Relaxed structures from a DFT study of one Li atom on free-standing monolayer 1H-MoS2 with O in place of both S atoms of one column

They can include metastable forms and reference structures, such as a clean host or a free molecule. Learned potentials proposed many of the starting structures, and made any amorphous part.

A slab (LiMo27O2S52, net moment 1 μB), relaxed in r2SCAN+rVV10:
82
Lattice="14.2758 8.2421 0 -14.2758 8.2421 0 0 0 17" pbc="T T F"
S -4.755 2.745 6.369
S -1.57 2.687 6.368
S 1.569 2.678 6.37
S 4.751 2.744 6.366
S -9.538 5.508 6.363
S -6.354 5.497 6.365
S -3.17 5.474 6.364
S 0 5.472 6.363
S 3.166 5.474 6.366
S 6.35 5.496 6.366
S 9.537 5.507 6.366
S -7.953 8.248 6.366
S -4.76 8.242 6.365
S -1.589 8.235 6.365
S 1.584 8.234 6.364
S 4.759 8.242 6.366
S -11.174 8.263 6.369
S 7.95 8.252 6.372
S 11.164 8.26 6.375
S -6.342 10.993 6.366
S -3.154 11.001 6.37
S -0.001 10.993 6.367
S 3.155 11.002 6.364
S 6.338 10.992 6.366
S -1.542 13.78 6.375
S 1.541 13.781 6.368
O 0.006 0.007 6.785
Mo -1.475 0.859 7.913
Mo 1.483 0.858 7.929
Mo -3.165 3.641 7.92
Mo 0.005 3.63 7.917
Mo 3.158 3.637 7.921
Mo -6.349 3.664 7.92
Mo 6.343 3.663 7.918
Mo -11.13 6.433 7.916
Mo -7.947 6.416 7.916
Mo -4.758 6.404 7.916
Mo -1.587 6.395 7.916
Mo 1.583 6.395 7.916
Mo 4.755 6.404 7.917
Mo 7.943 6.414 7.919
Mo 11.126 6.426 7.919
Mo -9.549 9.161 7.921
Mo -6.353 9.159 7.917
Mo -3.171 9.159 7.918
Mo -0.002 9.154 7.919
Mo 3.167 9.162 7.916
Mo 6.347 9.16 7.919
Mo 9.54 9.169 7.928
Mo -4.749 11.914 7.919
Mo -1.565 11.917 7.927
Mo 1.569 11.921 7.92
Mo 4.744 11.913 7.916
Mo 0.005 14.782 7.911
O -0.001 0.003 9.134
S -1.567 2.692 9.465
S 1.569 2.688 9.473
S 4.754 2.746 9.473
S -4.759 2.756 9.476
S -9.537 5.507 9.468
S -6.355 5.5 9.469
S -3.17 5.479 9.47
S 0 5.474 9.468
S 3.166 5.478 9.469
S 6.348 5.496 9.47
S 9.532 5.504 9.471
S -7.95 8.246 9.468
S -4.761 8.241 9.468
S -1.589 8.232 9.469
S 1.586 8.232 9.468
S 4.756 8.242 9.468
S 7.94 8.248 9.472
S -11.165 8.258 9.473
S 11.165 8.254 9.479
S -6.343 10.992 9.469
S -3.163 10.994 9.471
S 0.006 10.984 9.475
S 3.158 11 9.469
S 6.334 10.993 9.47
S -1.546 13.783 9.475
S 1.546 13.783 9.462
Li -0.891 15.958 10.637

A slab (LiMo27O2S52, net moment 1 μB), relaxed in r2SCAN+rVV10:
82
Lattice="14.2758 8.2421 0 -14.2758 8.2421 0 0 0 17" pbc="T T F"
S -1.573 2.689 6.362
S 1.57 2.671 6.362
S -6.354 5.493 6.365
S -3.175 5.468 6.364
S 0.001 5.467 6.358
S 3.167 5.468 6.362
S 6.348 5.491 6.361
S -7.954 8.24 6.362
S -4.761 8.236 6.362
S -1.587 8.23 6.362
S 1.584 8.231 6.36
S 4.757 8.237 6.362
S 7.947 8.247 6.364
S 11.155 8.248 6.362
S -11.171 8.252 6.366
S -9.523 10.977 6.361
S -6.343 10.986 6.36
S -3.158 10.996 6.363
S 0.002 10.99 6.363
S 3.156 10.999 6.363
S 6.335 10.988 6.365
S 9.517 10.983 6.364
S -4.74 13.739 6.358
S 4.737 13.742 6.363
S -1.534 13.777 6.362
S 1.537 13.778 6.367
O 0.01 16.471 6.775
Mo -3.177 3.634 7.92
Mo 0.013 3.626 7.908
Mo 3.161 3.629 7.916
Mo -7.947 6.411 7.916
Mo -4.759 6.401 7.916
Mo -1.586 6.389 7.913
Mo 1.582 6.392 7.912
Mo 4.755 6.399 7.913
Mo 7.943 6.41 7.912
Mo -12.794 9.091 7.919
Mo 12.805 9.084 7.886
Mo -9.546 9.152 7.916
Mo -6.354 9.153 7.913
Mo -3.17 9.155 7.913
Mo -0.002 9.151 7.914
Mo 3.166 9.158 7.914
Mo 6.346 9.152 7.916
Mo 9.534 9.166 7.92
Mo -7.932 11.899 7.913
Mo -4.751 11.907 7.912
Mo -1.568 11.921 7.917
Mo 1.57 11.922 7.918
Mo 4.743 11.908 7.916
Mo 7.925 11.901 7.92
Mo -3.14 14.649 7.909
Mo 3.141 14.663 7.916
Mo -0.001 14.766 7.919
O 14.266 8.24 9.126
S -1.559 2.684 9.456
S 1.569 2.679 9.467
S -6.355 5.497 9.468
S -3.172 5.475 9.467
S 0.003 5.467 9.462
S 3.168 5.473 9.464
S 6.349 5.491 9.463
S -7.951 8.241 9.467
S -4.761 8.238 9.465
S -1.588 8.229 9.465
S 1.583 8.229 9.465
S 4.755 8.235 9.465
S 7.942 8.241 9.467
S 11.167 8.239 9.456
S -11.167 8.252 9.466
S -9.519 10.98 9.468
S -6.342 10.987 9.464
S -3.163 10.993 9.464
S 0.002 10.985 9.47
S 3.157 10.996 9.468
S 6.332 10.986 9.469
S 9.511 10.986 9.476
S -4.74 13.738 9.462
S 4.738 13.742 9.468
S -1.542 13.775 9.467
S 1.54 13.777 9.467
Li 13.354 8.768 10.642

A slab (LiMo27O2S52, net moment 1 μB), relaxed in r2SCAN+rVV10:
82
Lattice="14.2758 8.2421 0 -14.2758 8.2421 0 0 0 17" pbc="T T F"
S -1.572 2.695 6.375
S 1.57 2.696 6.375
S -4.756 2.755 6.368
S 4.754 2.755 6.368
S -9.539 5.515 6.364
S -6.351 5.509 6.366
S -3.173 5.482 6.371
S -0.001 5.48 6.365
S 3.171 5.482 6.37
S 6.349 5.509 6.366
S 9.537 5.515 6.363
S -1.586 8.246 6.366
S 1.584 8.246 6.366
S -11.165 8.267 6.368
S -7.951 8.259 6.365
S -4.76 8.251 6.366
S 4.757 8.252 6.366
S 7.949 8.259 6.364
S 11.163 8.267 6.368
S -6.34 11.004 6.365
S -3.158 11.014 6.366
S -0.001 11.006 6.366
S 3.156 11.014 6.366
S 6.338 11.005 6.365
S -1.535 13.796 6.37
S 1.532 13.796 6.37
O -0.002 0 6.785
Mo -1.481 0.856 7.912
Mo 1.478 0.856 7.912
Mo -3.173 3.647 7.928
Mo -0.002 3.644 7.918
Mo 3.171 3.647 7.927
Mo -6.349 3.675 7.92
Mo 6.347 3.675 7.919
Mo -11.136 6.431 7.917
Mo -7.946 6.428 7.917
Mo -4.76 6.416 7.919
Mo -1.585 6.407 7.919
Mo 1.583 6.407 7.919
Mo 4.757 6.416 7.919
Mo 7.943 6.428 7.916
Mo 11.134 6.431 7.917
Mo -9.541 9.172 7.92
Mo -6.352 9.169 7.917
Mo -3.17 9.173 7.917
Mo -0.001 9.168 7.918
Mo 3.167 9.173 7.917
Mo 6.35 9.169 7.917
Mo 9.539 9.172 7.92
Mo -4.748 11.924 7.916
Mo -1.571 11.939 7.921
Mo 1.568 11.939 7.921
Mo 4.746 11.924 7.916
Mo -0.001 14.78 7.929
O -0.001 0.009 9.133
S -1.567 2.697 9.477
S 1.565 2.698 9.476
S -4.767 2.753 9.476
S 4.765 2.753 9.476
S -9.538 5.514 9.468
S -6.354 5.51 9.47
S -3.174 5.492 9.471
S -0.001 5.486 9.47
S 3.172 5.492 9.471
S 6.351 5.511 9.47
S 9.535 5.514 9.468
S -1.587 8.248 9.469
S 1.584 8.248 9.469
S -11.164 8.262 9.464
S -7.948 8.257 9.47
S -4.76 8.254 9.468
S 4.758 8.254 9.468
S 7.946 8.257 9.47
S 11.161 8.262 9.464
S -6.337 11.004 9.469
S -3.162 11.012 9.469
S -0.001 11.002 9.473
S 3.159 11.012 9.469
S 6.334 11.004 9.469
S -1.544 13.791 9.473
S 1.541 13.791 9.473
Li 0.007 1.045 10.637
